Relaxed surfaces of RbLuO2 (P63/mmc)

Miller indices refer to the conventional cell with roughly a = 3.4 Å, c = 13.0 Å. A slab's termination, or an adsorbate's site, needn't be the most stable one. Unless it was free, the lattice is the bulk crystal's, which may come from another functional.

A (0001) slab (4 Lu, 8 O and 4 Rb atoms), relaxed in r2SCAN:
16
Lattice="3.3986 0 0 0 5.8866 0 0 0 28.8606" pbc="T T F"
Rb 1.699 5.01 8.246
O 0 3.976 10.025
O 1.699 0.912 10.127
Lu 1.699 2.905 11.122
Lu 0 5.885 11.256
O 0 1.982 12.291
O 1.699 4.859 12.344
Rb 0 3.903 14.399
Rb 1.699 0.96 14.461
O 0 1.916 16.516
O 1.699 4.926 16.57
Lu 1.699 2.942 17.605
Lu 0 5.849 17.738
O 0 3.856 18.733
O 1.699 1.033 18.835
Rb 0 2.066 20.615

A (0001) slab (2 Lu, 4 O and 2 Rb atoms), relaxed in r2SCAN with the first 3 atoms held:
8
Lattice="3.3986 0 0 -1.6993 2.9433 0 0 0 26.7487" pbc="T T F"
Rb 0 1.962 12.318
O 1.699 0.981 14.43
Lu 0 0 15.559
O 0 1.962 8.293
Lu 0 0 9.121
O 1.699 0.981 10.413
O 0 1.962 16.784
Rb 1.699 0.981 18.717
